Relaxed structures from a DFT study of the etch step (*Ge)(*GeH)(*Si)Si(OH) + HF(g) + HF(g) → (*Ge)(*Si)SiF(OH) + *GeH2 + HF(g) (HF breaking the Si-Ge dimer bond, with a second HF as the proton's relay) on Si0.5Ge0.5(100), with OH on each dimer's Si and H on its Ge, on alternate sides of the row

They can include metastable forms, forms that only their symmetry keeps from distorting, and reference structures, such as a clean host or a free molecule. Many lattices were held, and may come from another functional. Learned potentials proposed many of the starting structures, and made any amorphous part.

A slab (2 F, 28 Ge, 26 H, 4 O and 28 Si atoms), relaxed in r2SCAN+rVV10 with the first 32 atoms held:
88
Lattice="11.0667 0 0 0 11.0667 0 0 0 27.5" pbc="T T F"
H 3.598 0.842 6.015
H 9.121 0.841 6.005
H 4.704 1.916 6.021
H 10.257 1.954 6.036
H 0.807 3.582 6.037
H 6.372 3.599 6.017
H 1.93 4.685 6.029
H 7.483 4.721 6.046
H 9.133 6.326 6.044
H 3.584 6.371 6
H 4.724 7.489 6.036
H 10.237 7.505 6.044
H 0.831 9.102 6.049
H 6.342 9.119 6.042
H 1.928 10.234 6.017
H 7.467 10.225 6.018
Ge 2.767 0 6.959
Ge 8.3 0 6.959
Si 0 2.767 6.959
Ge 5.533 2.767 6.959
Ge 2.767 5.533 6.959
Si 8.3 5.533 6.959
Si 0 8.3 6.959
Si 5.533 8.3 6.959
Si 1.383 1.383 8.343
Ge 6.917 1.383 8.343
Si 4.15 4.15 8.343
Ge 9.683 4.15 8.343
Si 1.383 6.917 8.343
Si 6.917 6.917 8.343
Ge 4.15 9.683 8.343
Ge 9.683 9.683 8.343
Si 2.722 2.81 9.672
Si 0.051 5.516 9.704
Ge 5.535 5.53 9.727
Ge 2.755 8.276 9.746
Si 8.253 8.304 9.688
Si 5.547 11.051 9.718
Ge 0.001 0.041 9.764
Ge 8.333 2.739 9.792
Ge 4.11 1.386 10.993
Ge 9.663 6.906 10.992
Si 1.367 4.131 11.129
Si 6.933 4.157 11.075
Si 1.396 9.695 11.068
Si 9.717 1.396 11.231
Ge 4.161 6.912 11.228
Ge 6.902 9.668 11.171
Ge 5.524 2.776 12.392
Si 8.274 5.548 12.365
Ge 11.048 8.325 12.388
Si 2.766 11.048 12.366
Si 0.046 2.759 12.566
Ge 2.723 5.488 12.623
Si 5.535 8.304 12.643
Ge 8.344 11.055 12.638
Si 1.449 1.284 13.817
Ge 9.662 4.243 13.841
Si 6.986 6.852 13.85
Si 4.078 9.757 13.84
Ge 6.816 1.401 13.948
Ge 1.289 6.978 13.95
Si 9.765 9.611 13.936
Ge 4.208 4.084 13.981
Si 4.984 0.411 15.145
Ge 7.754 3.349 15.083
Si 6.037 5.128 15.147
Ge 8.787 7.784 15.146
Ge 2.255 8.885 15.137
Si 0.484 10.609 15.089
Ge 3.25 2.16 15.154
Si 10.521 6.04 15.164
H 2.794 2.488 16.598
H 8.253 3.032 16.555
H 8.356 8.149 16.581
H 2.662 8.544 16.59
O 5.338 10.897 16.648
O 11.065 11.064 16.611
O 10.849 5.463 16.683
O 5.733 5.68 16.662
H 0.608 0.552 17.108
H 5.842 0.408 17.234
H 5.352 5.059 17.305
H 0.118 6.093 17.328
H 7.377 2.377 17.383
F 6.75 1.974 18.008
H 5.562 3.046 18.347
F 4.896 3.711 18.402

A slab (2 F, 28 Ge, 26 H, 4 O and 28 Si atoms), relaxed in r2SCAN+rVV10 with the first 32 atoms held:
88
Lattice="11.0667 0 0 0 11.0667 0 0 0 27.5" pbc="T T F"
H 3.598 0.842 6.015
H 9.121 0.841 6.005
H 4.704 1.916 6.021
H 10.257 1.954 6.036
H 0.807 3.582 6.037
H 6.372 3.599 6.017
H 1.93 4.685 6.029
H 7.483 4.721 6.046
H 9.133 6.326 6.044
H 3.584 6.371 6
H 4.724 7.489 6.036
H 10.237 7.505 6.044
H 0.831 9.102 6.049
H 6.342 9.119 6.042
H 1.928 10.234 6.017
H 7.467 10.225 6.018
Ge 2.767 0 6.959
Ge 8.3 0 6.959
Si 0 2.767 6.959
Ge 5.533 2.767 6.959
Ge 2.767 5.533 6.959
Si 8.3 5.533 6.959
Si 0 8.3 6.959
Si 5.533 8.3 6.959
Si 1.383 1.383 8.343
Ge 6.917 1.383 8.343
Si 4.15 4.15 8.343
Ge 9.683 4.15 8.343
Si 1.383 6.917 8.343
Si 6.917 6.917 8.343
Ge 4.15 9.683 8.343
Ge 9.683 9.683 8.343
Si 2.733 2.804 9.676
Si 0.045 5.518 9.705
Ge 5.532 5.534 9.727
Ge 2.752 8.279 9.745
Si 8.258 8.293 9.689
Si 5.541 11.061 9.719
Ge 0.004 0.04 9.765
Ge 8.331 2.738 9.79
Ge 4.12 1.394 11.024
Ge 9.655 6.894 11.014
Si 1.369 4.129 11.112
Si 6.93 4.16 11.071
Si 1.401 9.698 11.072
Ge 6.902 9.669 11.148
Si 9.713 1.394 11.226
Ge 4.159 6.918 11.228
Ge 5.55 2.796 12.421
Si 8.254 5.527 12.391
Ge 11.049 8.324 12.388
Si 2.77 11.047 12.384
Si 0.054 2.756 12.544
Ge 2.711 5.492 12.609
Si 5.525 8.335 12.628
Ge 8.338 11.041 12.62
Si 1.441 1.289 13.814
Ge 9.682 4.231 13.837
Si 6.995 6.909 13.835
Ge 6.793 1.349 13.95
Si 9.762 9.607 13.932
Si 4.08 9.766 13.873
Ge 4.157 4.057 13.98
Ge 1.286 6.981 13.951
Si 5.76 5.404 15.138
Ge 2.247 8.884 15.146
Si 0.474 10.614 15.085
Si 4.959 0.429 15.197
Ge 3.223 2.149 15.18
Ge 8.075 2.988 15.188
Si 10.534 6.026 15.17
Ge 8.803 7.785 15.166
H 6.956 4.239 15.286
O 11.028 0.001 16.592
H 2.748 2.504 16.601
O 5.477 5.922 16.625
H 8.35 8.155 16.59
H 2.641 8.537 16.598
H 8.433 2.816 16.663
O 10.862 5.416 16.667
O 5.33 11.002 16.713
F 5.728 2.535 16.894
H 0.571 0.503 17.143
H 5.58 0.735 17.22
H 5.03 5.263 17.262
H 0.258 5.966 17.307
H 5.079 3.322 17.516
F 4.489 4.109 17.989

A slab (2 F, 28 Ge, 26 H, 4 O and 28 Si atoms), relaxed in r2SCAN+rVV10 with the first 32 atoms held:
88
Lattice="11.0667 0 0 0 11.0667 0 0 0 27.5" pbc="T T F"
H 3.598 0.842 6.015
H 9.121 0.841 6.005
H 4.704 1.916 6.021
H 10.257 1.954 6.036
H 0.807 3.582 6.037
H 6.372 3.599 6.017
H 1.93 4.685 6.029
H 7.483 4.721 6.046
H 9.133 6.326 6.044
H 3.584 6.371 6
H 4.724 7.489 6.036
H 10.237 7.505 6.044
H 0.831 9.102 6.049
H 6.342 9.119 6.042
H 1.928 10.234 6.017
H 7.467 10.225 6.018
Ge 2.767 0 6.959
Ge 8.3 0 6.959
Si 0 2.767 6.959
Ge 5.533 2.767 6.959
Ge 2.767 5.533 6.959
Si 8.3 5.533 6.959
Si 0 8.3 6.959
Si 5.533 8.3 6.959
Si 1.383 1.383 8.343
Ge 6.917 1.383 8.343
Si 4.15 4.15 8.343
Ge 9.683 4.15 8.343
Si 1.383 6.917 8.343
Si 6.917 6.917 8.343
Ge 4.15 9.683 8.343
Ge 9.683 9.683 8.343
Si 2.735 2.804 9.672
Si 0.042 5.519 9.705
Ge 5.534 5.531 9.727
Ge 2.752 8.28 9.745
Si 8.258 8.294 9.689
Si 5.543 11.059 9.717
Ge 0 0.042 9.764
Ge 8.332 2.74 9.795
Ge 4.123 1.393 11.018
Ge 9.652 6.893 11.017
Si 1.371 4.13 11.105
Si 6.93 4.159 11.081
Si 1.398 9.701 11.069
Ge 6.904 9.67 11.148
Si 9.715 1.396 11.232
Ge 4.162 6.919 11.225
Ge 5.546 2.789 12.427
Si 8.249 5.532 12.404
Ge 11.048 8.326 12.385
Si 2.764 11.056 12.375
Si 0.072 2.753 12.544
Ge 2.71 5.492 12.6
Si 5.525 8.339 12.625
Ge 8.337 11.041 12.626
Si 1.464 1.299 13.829
Ge 9.709 4.237 13.829
Si 6.985 6.922 13.854
Ge 1.293 6.987 13.945
Si 9.769 9.611 13.931
Si 4.077 9.778 13.85
Ge 6.79 1.343 13.965
Ge 4.148 4.06 13.976
H 6.994 4.252 15.138
Si 5.78 5.362 15.13
Ge 2.257 8.891 15.135
Si 0.483 10.618 15.082
Si 4.966 0.396 15.223
Ge 3.249 2.16 15.216
Ge 8.098 2.993 15.164
Si 10.543 6.036 15.17
Ge 8.808 7.794 15.171
H 2.714 2.521 16.614
H 8.368 8.166 16.599
H 2.659 8.541 16.584
O 11.029 11.056 16.59
H 8.336 2.891 16.67
O 10.885 5.421 16.664
O 5.563 5.75 16.685
O 5.325 10.856 16.681
F 5.409 3.227 16.883
H 5.374 4.894 17.148
H 0.571 0.466 17.163
H 5.763 0.404 17.334
H 0.226 5.993 17.321
H 5.966 2.368 17.622
F 6.42 1.582 18.135

A slab (2 F, 28 Ge, 26 H, 4 O and 28 Si atoms), relaxed in r2SCAN+rVV10 with the first 32 atoms held:
88
Lattice="11.0667 0 0 0 11.0667 0 0 0 27.5" pbc="T T F"
H 3.598 0.842 6.015
H 9.121 0.841 6.005
H 4.704 1.916 6.021
H 10.257 1.954 6.036
H 0.807 3.582 6.037
H 6.372 3.599 6.017
H 1.93 4.685 6.029
H 7.483 4.721 6.046
H 9.133 6.326 6.044
H 3.584 6.371 6
H 4.724 7.489 6.036
H 10.237 7.505 6.044
H 0.831 9.102 6.049
H 6.342 9.119 6.042
H 1.928 10.234 6.017
H 7.467 10.225 6.018
Ge 2.767 0 6.959
Ge 8.3 0 6.959
Si 0 2.767 6.959
Ge 5.533 2.767 6.959
Ge 2.767 5.533 6.959
Si 8.3 5.533 6.959
Si 0 8.3 6.959
Si 5.533 8.3 6.959
Si 1.383 1.383 8.343
Ge 6.917 1.383 8.343
Si 4.15 4.15 8.343
Ge 9.683 4.15 8.343
Si 1.383 6.917 8.343
Si 6.917 6.917 8.343
Ge 4.15 9.683 8.343
Ge 9.683 9.683 8.343
Si 2.743 2.8 9.673
Si 0.036 5.522 9.704
Ge 5.532 5.536 9.726
Ge 2.752 8.281 9.744
Si 8.262 8.283 9.69
Si 5.541 11.063 9.719
Ge 0 0.045 9.766
Ge 8.335 2.736 9.793
Ge 4.138 1.405 11.039
Ge 9.643 6.879 11.038
Si 1.367 4.127 11.085
Si 6.934 4.165 11.067
Si 1.4 9.702 11.069
Ge 6.906 9.666 11.13
Si 9.715 1.396 11.236
Ge 4.158 6.923 11.226
Ge 5.574 2.815 12.443
Si 8.243 5.5 12.429
Ge 11.041 8.333 12.385
Si 2.772 11.054 12.381
Si 0.063 2.781 12.536
Ge 2.687 5.492 12.579
Si 5.541 8.338 12.617
Ge 8.315 11.039 12.611
Si 1.433 1.293 13.81
Si 6.976 6.896 13.845
Ge 9.68 4.205 13.866
Ge 1.282 6.982 13.936
Si 9.759 9.626 13.929
Si 4.093 9.771 13.858
Ge 6.841 1.395 13.967
Ge 4.148 4.093 13.95
Ge 3.23 2.164 15.148
Ge 8.798 7.794 15.144
Ge 2.255 8.891 15.114
Si 0.493 10.599 15.083
Si 4.985 0.441 15.162
Si 5.492 5.649 15.164
Si 10.525 6.037 15.162
Ge 8.523 2.582 15.26
H 9.588 1.513 15.545
O 4.604 6.763 15.973
F 6.3 4.805 16.317
H 3.79 6.5 16.415
H 2.774 2.509 16.588
H 8.112 3.132 16.624
H 8.372 8.149 16.586
H 2.593 8.582 16.592
O 10.878 5.51 16.696
O 0.087 10.96 16.653
O 5.326 11.014 16.697
H 0.684 0.479 17.129
H 5.924 3.412 17.183
H 5.565 0.675 17.288
H 10.857 6.165 17.4
F 5.584 2.66 17.633

A slab (2 F, 28 Ge, 26 H, 4 O and 28 Si atoms), relaxed in r2SCAN+rVV10 with the first 32 atoms held:
88
Lattice="11.0667 0 0 0 11.0667 0 0 0 27.5" pbc="T T F"
H 3.598 0.842 6.015
H 9.121 0.841 6.005
H 4.704 1.916 6.021
H 10.257 1.954 6.036
H 0.807 3.582 6.037
H 6.372 3.599 6.017
H 1.93 4.685 6.029
H 7.483 4.721 6.046
H 9.133 6.326 6.044
H 3.584 6.371 6
H 4.724 7.489 6.036
H 10.237 7.505 6.044
H 0.831 9.102 6.049
H 6.342 9.119 6.042
H 1.928 10.234 6.017
H 7.467 10.225 6.018
Ge 2.767 0 6.959
Ge 8.3 0 6.959
Si 0 2.767 6.959
Ge 5.533 2.767 6.959
Ge 2.767 5.533 6.959
Si 8.3 5.533 6.959
Si 0 8.3 6.959
Si 5.533 8.3 6.959
Si 1.383 1.383 8.343
Ge 6.917 1.383 8.343
Si 4.15 4.15 8.343
Ge 9.683 4.15 8.343
Si 1.383 6.917 8.343
Si 6.917 6.917 8.343
Ge 4.15 9.683 8.343
Ge 9.683 9.683 8.343
Si 2.723 2.809 9.675
Si 0.053 5.516 9.704
Ge 5.537 5.528 9.724
Ge 2.753 8.277 9.746
Si 8.252 8.306 9.689
Si 5.546 11.052 9.719
Ge 0 0.042 9.765
Ge 8.334 2.737 9.791
Ge 4.112 1.387 10.998
Ge 9.664 6.906 10.988
Si 1.366 4.128 11.132
Si 6.933 4.154 11.072
Si 1.397 9.698 11.068
Si 9.717 1.395 11.234
Ge 4.164 6.913 11.222
Ge 6.906 9.677 11.173
Ge 5.539 2.766 12.395
Si 8.288 5.535 12.356
Ge 11.047 8.328 12.385
Si 2.768 11.048 12.371
Si 0.04 2.761 12.572
Ge 2.726 5.492 12.617
Si 5.533 8.311 12.635
Ge 8.334 0.004 12.651
Si 1.447 1.285 13.819
Si 6.996 6.853 13.818
Si 4.084 9.761 13.847
Ge 9.639 4.225 13.855
Ge 1.292 6.981 13.942
Si 9.764 9.618 13.933
Ge 6.824 1.423 13.98
Ge 4.201 4.072 13.97
Si 6.075 5.084 15.068
Ge 8.805 7.769 15.127
Ge 2.256 8.884 15.135
Si 0.483 10.608 15.096
Si 4.992 0.411 15.162
Ge 3.252 2.152 15.157
Ge 7.788 3.323 15.178
Si 10.537 6.019 15.151
H 2.791 2.504 16.593
H 8.192 3.031 16.63
O 5.631 5.627 16.627
H 8.347 8.121 16.565
H 2.66 8.529 16.587
O 11.064 11.048 16.618
O 10.873 5.462 16.674
O 5.318 10.915 16.671
H 6.142 6.367 16.978
H 0.57 0.581 17.106
H 5.535 0.542 17.318
H 0.292 6.047 17.264
H 4.959 4.797 17.622
F 5.876 2.109 18.09
H 5.315 2.878 18.203
F 4.531 4.178 18.263

A slab (2 F, 28 Ge, 26 H, 4 O and 28 Si atoms), relaxed in r2SCAN+rVV10 with the first 32 atoms held:
88
Lattice="11.0667 0 0 0 11.0667 0 0 0 27.5" pbc="T T F"
H 3.598 0.842 6.015
H 9.121 0.841 6.005
H 4.704 1.916 6.021
H 10.257 1.954 6.036
H 0.807 3.582 6.037
H 6.372 3.599 6.017
H 1.93 4.685 6.029
H 7.483 4.721 6.046
H 9.133 6.326 6.044
H 3.584 6.371 6
H 4.724 7.489 6.036
H 10.237 7.505 6.044
H 0.831 9.102 6.049
H 6.342 9.119 6.042
H 1.928 10.234 6.017
H 7.467 10.225 6.018
Ge 2.767 0 6.959
Ge 8.3 0 6.959
Si 0 2.767 6.959
Ge 5.533 2.767 6.959
Ge 2.767 5.533 6.959
Si 8.3 5.533 6.959
Si 0 8.3 6.959
Si 5.533 8.3 6.959
Si 1.383 1.383 8.343
Ge 6.917 1.383 8.343
Si 4.15 4.15 8.343
Ge 9.683 4.15 8.343
Si 1.383 6.917 8.343
Si 6.917 6.917 8.343
Ge 4.15 9.683 8.343
Ge 9.683 9.683 8.343
Si 2.72 2.808 9.672
Si 0.047 5.517 9.705
Ge 5.54 5.529 9.725
Ge 2.758 8.276 9.746
Si 8.251 8.304 9.69
Si 5.546 11.049 9.718
Ge 0.002 0.044 9.763
Ge 8.335 2.739 9.792
Ge 4.11 1.385 10.991
Ge 9.654 6.9 10.996
Si 1.36 4.127 11.129
Si 6.938 4.16 11.075
Si 1.402 9.701 11.063
Si 9.72 1.396 11.233
Ge 4.171 6.916 11.226
Ge 6.902 9.669 11.175
Ge 5.528 2.776 12.378
Si 8.272 5.544 12.385
Ge 11.041 8.336 12.37
Si 2.771 11.048 12.372
Si 0.039 2.761 12.578
Ge 2.734 5.48 12.604
Ge 8.338 11.063 12.639
Si 5.544 8.301 12.654
Si 1.449 1.284 13.821
Si 4.087 9.76 13.85
Ge 6.828 1.434 13.942
Ge 9.629 4.214 13.873
Si 6.973 6.832 13.875
Ge 1.31 6.993 13.907
Si 9.763 9.612 13.929
Ge 4.213 4.078 13.962
Si 5.005 0.429 15.131
Ge 3.257 2.162 15.146
Si 10.538 6.059 15.092
Ge 8.788 7.785 15.144
Ge 2.253 8.889 15.135
Si 0.477 10.609 15.09
Ge 7.751 3.329 15.178
Si 6.02 5.085 15.168
H 2.815 2.499 16.593
H 8.17 2.954 16.613
H 8.402 8.134 16.595
H 2.646 8.513 16.585
O 5.371 10.935 16.645
O 11.048 11.048 16.611
O 5.5 5.479 16.671
O 11 5.574 16.664
H 0.725 6.001 17.012
H 0.587 0.518 17.131
H 5.899 0.435 17.215
H 6.17 5.726 17.337
H 10.122 5.048 17.713
F 9.513 4.715 18.414
F 7.444 6.077 18.444
H 8.232 5.534 18.464

A slab (2 F, 28 Ge, 26 H, 4 O and 28 Si atoms), relaxed in r2SCAN+rVV10 with the first 32 atoms held:
88
Lattice="11.0667 0 0 0 11.0667 0 0 0 27.5" pbc="T T F"
H 3.598 0.842 6.015
H 9.121 0.841 6.005
H 4.704 1.916 6.021
H 10.257 1.954 6.036
H 0.807 3.582 6.037
H 6.372 3.599 6.017
H 1.93 4.685 6.029
H 7.483 4.721 6.046
H 9.133 6.326 6.044
H 3.584 6.371 6
H 4.724 7.489 6.036
H 10.237 7.505 6.044
H 0.831 9.102 6.049
H 6.342 9.119 6.042
H 1.928 10.234 6.017
H 7.467 10.225 6.018
Ge 2.767 0 6.959
Ge 8.3 0 6.959
Si 0 2.767 6.959
Ge 5.533 2.767 6.959
Ge 2.767 5.533 6.959
Si 8.3 5.533 6.959
Si 0 8.3 6.959
Si 5.533 8.3 6.959
Si 1.383 1.383 8.343
Ge 6.917 1.383 8.343
Si 4.15 4.15 8.343
Ge 9.683 4.15 8.343
Si 1.383 6.917 8.343
Si 6.917 6.917 8.343
Ge 4.15 9.683 8.343
Ge 9.683 9.683 8.343
Si 2.72 2.811 9.672
Si 0.049 5.519 9.705
Ge 5.535 5.531 9.724
Ge 2.756 8.277 9.748
Si 8.253 8.305 9.69
Si 5.548 11.049 9.717
Ge 0.004 0.039 9.764
Ge 8.335 2.737 9.791
Ge 4.11 1.385 10.987
Ge 9.663 6.908 10.997
Si 1.366 4.134 11.129
Si 6.933 4.159 11.065
Si 1.399 9.697 11.071
Si 9.719 1.388 11.23
Ge 4.168 6.917 11.229
Ge 6.902 9.668 11.175
Ge 5.528 2.775 12.374
Si 8.272 5.543 12.361
Ge 11.051 8.329 12.395
Si 2.773 11.05 12.37
Si 0.044 2.758 12.56
Ge 2.731 5.492 12.619
Ge 8.344 11.052 12.645
Si 5.538 8.307 12.654
Si 1.458 1.295 13.812
Ge 9.635 4.216 13.833
Ge 6.827 1.426 13.933
Si 6.984 6.836 13.856
Si 4.078 9.763 13.856
Ge 4.216 4.08 13.962
Ge 1.316 6.996 13.953
Si 9.784 9.624 13.954
Si 5 0.434 15.13
Ge 7.768 3.324 15.144
Si 6.047 5.08 15.134
Si 10.537 6.031 15.103
Ge 8.803 7.772 15.137
Si 0.494 10.651 15.122
Ge 3.259 2.172 15.151
Ge 2.251 8.906 15.17
O 0.096 0.087 16.645
H 2.819 2.513 16.594
H 8.164 2.962 16.589
H 8.395 8.088 16.598
H 2.668 8.541 16.61
O 5.373 10.929 16.64
O 5.558 5.485 16.664
O 10.963 5.478 16.654
H 0.162 1.034 16.826
H 0.04 4.004 16.895
F 10.98 3.079 17.224
H 6.202 5.9 17.245
H 5.742 0.487 17.272
H 10.343 5.679 17.374
H 9.784 3.748 18.269
F 9.308 4.481 18.621

A slab (2 F, 28 Ge, 26 H, 4 O and 28 Si atoms), relaxed in r2SCAN+rVV10 with the first 32 atoms held:
88
Lattice="11.0667 0 0 0 11.0667 0 0 0 27.5" pbc="T T F"
H 3.598 0.842 6.015
H 9.121 0.841 6.005
H 4.704 1.916 6.021
H 10.257 1.954 6.036
H 0.807 3.582 6.037
H 6.372 3.599 6.017
H 1.93 4.685 6.029
H 7.483 4.721 6.046
H 9.133 6.326 6.044
H 3.584 6.371 6
H 4.724 7.489 6.036
H 10.237 7.505 6.044
H 0.831 9.102 6.049
H 6.342 9.119 6.042
H 1.928 10.234 6.017
H 7.467 10.225 6.018
Ge 2.767 0 6.959
Ge 8.3 0 6.959
Si 0 2.767 6.959
Ge 5.533 2.767 6.959
Ge 2.767 5.533 6.959
Si 8.3 5.533 6.959
Si 0 8.3 6.959
Si 5.533 8.3 6.959
Si 1.383 1.383 8.343
Ge 6.917 1.383 8.343
Si 4.15 4.15 8.343
Ge 9.683 4.15 8.343
Si 1.383 6.917 8.343
Si 6.917 6.917 8.343
Ge 4.15 9.683 8.343
Ge 9.683 9.683 8.343
Si 2.722 2.81 9.673
Si 0.051 5.516 9.704
Ge 5.535 5.53 9.726
Ge 2.755 8.276 9.746
Si 8.253 8.304 9.688
Si 5.546 11.051 9.718
Ge 0.001 0.041 9.764
Ge 8.333 2.739 9.791
Ge 4.11 1.386 10.994
Ge 9.663 6.905 10.992
Si 1.367 4.13 11.13
Si 6.932 4.157 11.074
Si 1.396 9.695 11.068
Si 9.717 1.395 11.231
Ge 4.162 6.913 11.227
Ge 6.902 9.67 11.171
Ge 5.526 2.775 12.392
Si 8.274 5.547 12.365
Ge 11.049 8.324 12.387
Si 2.766 11.047 12.367
Si 0.046 2.757 12.568
Ge 2.724 5.488 12.621
Si 5.536 8.304 12.643
Ge 8.345 11.055 12.639
Si 1.449 1.283 13.819
Ge 9.658 4.24 13.842
Si 6.987 6.851 13.848
Si 4.076 9.755 13.841
Ge 1.289 6.977 13.948
Si 9.765 9.608 13.936
Ge 6.817 1.4 13.95
Ge 4.209 4.083 13.98
Si 4.986 0.406 15.144
Ge 7.751 3.348 15.088
Si 6.037 5.131 15.147
Ge 8.791 7.781 15.146
Ge 2.255 8.883 15.14
Si 0.482 10.607 15.09
Ge 3.254 2.155 15.154
Si 10.525 6.034 15.163
H 2.803 2.481 16.599
H 8.253 3.027 16.557
H 8.358 8.149 16.581
H 2.661 8.54 16.593
O 5.336 10.888 16.647
O 11.059 11.06 16.611
O 10.857 5.454 16.679
O 5.738 5.696 16.658
H 0.603 0.54 17.115
H 5.826 0.403 17.24
H 5.356 5.084 17.309
H 0.189 6.063 17.308
H 7.356 2.382 17.387
F 6.722 1.987 18.007
H 5.539 3.068 18.336
F 4.878 3.737 18.389

A slab (1 F, 28 Ge, 25 H, 4 O and 28 Si atoms), relaxed in r2SCAN+rVV10 with the first 32 atoms held:
86
Lattice="11.0667 0 0 0 11.0667 0 0 0 27.5" pbc="T T F"
H 3.598 0.842 6.015
H 9.121 0.841 6.005
H 4.704 1.916 6.021
H 10.257 1.954 6.036
H 0.807 3.582 6.037
H 6.372 3.599 6.017
H 1.93 4.685 6.029
H 7.483 4.721 6.046
H 9.133 6.326 6.044
H 3.584 6.371 6
H 4.724 7.489 6.036
H 10.237 7.505 6.044
H 0.831 9.102 6.049
H 6.342 9.119 6.042
H 1.928 10.234 6.017
H 7.467 10.225 6.018
Ge 2.767 0 6.959
Ge 8.3 0 6.959
Si 0 2.767 6.959
Ge 5.533 2.767 6.959
Ge 2.767 5.533 6.959
Si 8.3 5.533 6.959
Si 0 8.3 6.959
Si 5.533 8.3 6.959
Si 1.383 1.383 8.343
Ge 6.917 1.383 8.343
Si 4.15 4.15 8.343
Ge 9.683 4.15 8.343
Si 1.383 6.917 8.343
Si 6.917 6.917 8.343
Ge 4.15 9.683 8.343
Ge 9.683 9.683 8.343
Si 5.54 0 9.717
Si 2.741 2.804 9.674
Si 0.038 5.522 9.706
Ge 5.53 5.534 9.726
Ge 2.751 8.28 9.745
Si 8.265 8.282 9.688
Ge 0 0.042 9.764
Ge 8.335 2.737 9.794
Ge 4.141 1.414 11.037
Ge 9.645 6.879 11.039
Si 1.37 4.131 11.093
Si 6.932 4.163 11.068
Si 1.395 9.699 11.069
Ge 6.908 9.666 11.121
Si 9.72 1.396 11.236
Ge 4.154 6.917 11.227
Si 8.237 5.506 12.424
Ge 11.048 8.323 12.395
Si 2.764 11.065 12.366
Si 0.064 2.783 12.541
Ge 5.569 2.822 12.453
Ge 2.698 5.482 12.599
Si 5.541 8.337 12.599
Ge 8.325 11.03 12.604
Si 1.442 1.297 13.818
Si 6.967 6.903 13.836
Si 4.079 9.766 13.822
Ge 9.674 4.214 13.861
Si 9.764 9.623 13.932
Ge 6.852 1.386 13.953
Ge 4.169 4.101 13.983
Ge 1.293 6.977 13.953
Si 4.997 0.413 15.126
Ge 8.796 7.787 15.137
Ge 2.259 8.888 15.118
Si 0.501 10.6 15.082
Ge 3.252 2.156 15.16
Si 5.519 5.65 15.198
Si 10.536 6.04 15.168
Ge 8.518 2.583 15.255
H 9.588 1.522 15.554
O 4.465 6.62 15.999
F 6.401 4.875 16.303
H 4.786 7.43 16.409
H 2.816 2.467 16.616
H 8.065 3.115 16.617
H 8.359 8.147 16.577
H 2.627 8.612 16.592
O 5.342 10.875 16.636
O 0.093 10.981 16.649
O 10.986 5.615 16.705
H 0.734 0.442 17.136
H 5.834 0.382 17.231
H 10.311 5.199 17.251

A slab (1 F, 28 Ge, 25 H, 4 O and 28 Si atoms), relaxed in r2SCAN+rVV10 with the first 32 atoms held:
86
Lattice="11.0667 0 0 0 11.0667 0 0 0 27.5" pbc="T T F"
H 3.598 0.842 6.015
H 9.121 0.841 6.005
H 4.704 1.916 6.021
H 10.257 1.954 6.036
H 0.807 3.582 6.037
H 6.372 3.599 6.017
H 1.93 4.685 6.029
H 7.483 4.721 6.046
H 9.133 6.326 6.044
H 3.584 6.371 6
H 4.724 7.489 6.036
H 10.237 7.505 6.044
H 0.831 9.102 6.049
H 6.342 9.119 6.042
H 1.928 10.234 6.017
H 7.467 10.225 6.018
Ge 2.767 0 6.959
Ge 8.3 0 6.959
Si 0 2.767 6.959
Ge 5.533 2.767 6.959
Ge 2.767 5.533 6.959
Si 8.3 5.533 6.959
Si 0 8.3 6.959
Si 5.533 8.3 6.959
Si 1.383 1.383 8.343
Ge 6.917 1.383 8.343
Si 4.15 4.15 8.343
Ge 9.683 4.15 8.343
Si 1.383 6.917 8.343
Si 6.917 6.917 8.343
Ge 4.15 9.683 8.343
Ge 9.683 9.683 8.343
Si 2.742 2.801 9.672
Si 0.036 5.521 9.707
Ge 5.533 5.533 9.727
Ge 2.752 8.28 9.743
Si 8.265 8.279 9.687
Si 5.542 11.065 9.719
Ge 11.064 0.046 9.764
Ge 8.334 2.738 9.795
Ge 4.144 1.417 11.037
Ge 9.638 6.873 11.043
Si 1.369 4.125 11.089
Si 6.933 4.164 11.073
Si 1.395 9.702 11.064
Ge 6.912 9.665 11.122
Si 9.718 1.397 11.238
Ge 4.157 6.919 11.223
Si 2.764 0.001 12.363
Si 8.229 5.506 12.441
Ge 11.041 8.33 12.382
Si 0.059 2.786 12.545
Ge 5.569 2.825 12.458
Ge 2.701 5.478 12.583
Si 5.547 8.336 12.601
Ge 8.322 11.032 12.607
Si 1.444 1.3 13.817
Si 4.093 9.779 13.816
Ge 9.666 4.206 13.876
Si 6.957 6.903 13.86
Ge 1.279 6.964 13.923
Si 9.763 9.619 13.931
Ge 6.853 1.391 13.959
Ge 4.17 4.119 13.981
Si 4.992 0.431 15.133
Ge 8.798 7.791 15.148
Ge 2.254 8.886 15.073
Si 0.498 10.604 15.08
Ge 3.249 2.172 15.151
Si 5.541 5.625 15.247
Si 10.525 6.031 15.167
Ge 8.538 2.555 15.267
H 9.618 1.478 15.469
H 4.191 7.294 16.051
F 6.448 4.717 16.211
O 4.694 6.518 16.321
H 2.661 8.557 16.538
H 2.81 2.476 16.607
H 8.377 8.159 16.588
O 5.318 10.913 16.65
H 8.137 3.028 16.661
O 10.878 5.478 16.686
O 0.128 10.947 16.661
H 0.658 0.558 17.091
H 5.773 0.435 17.26
H 0.152 6.113 17.323
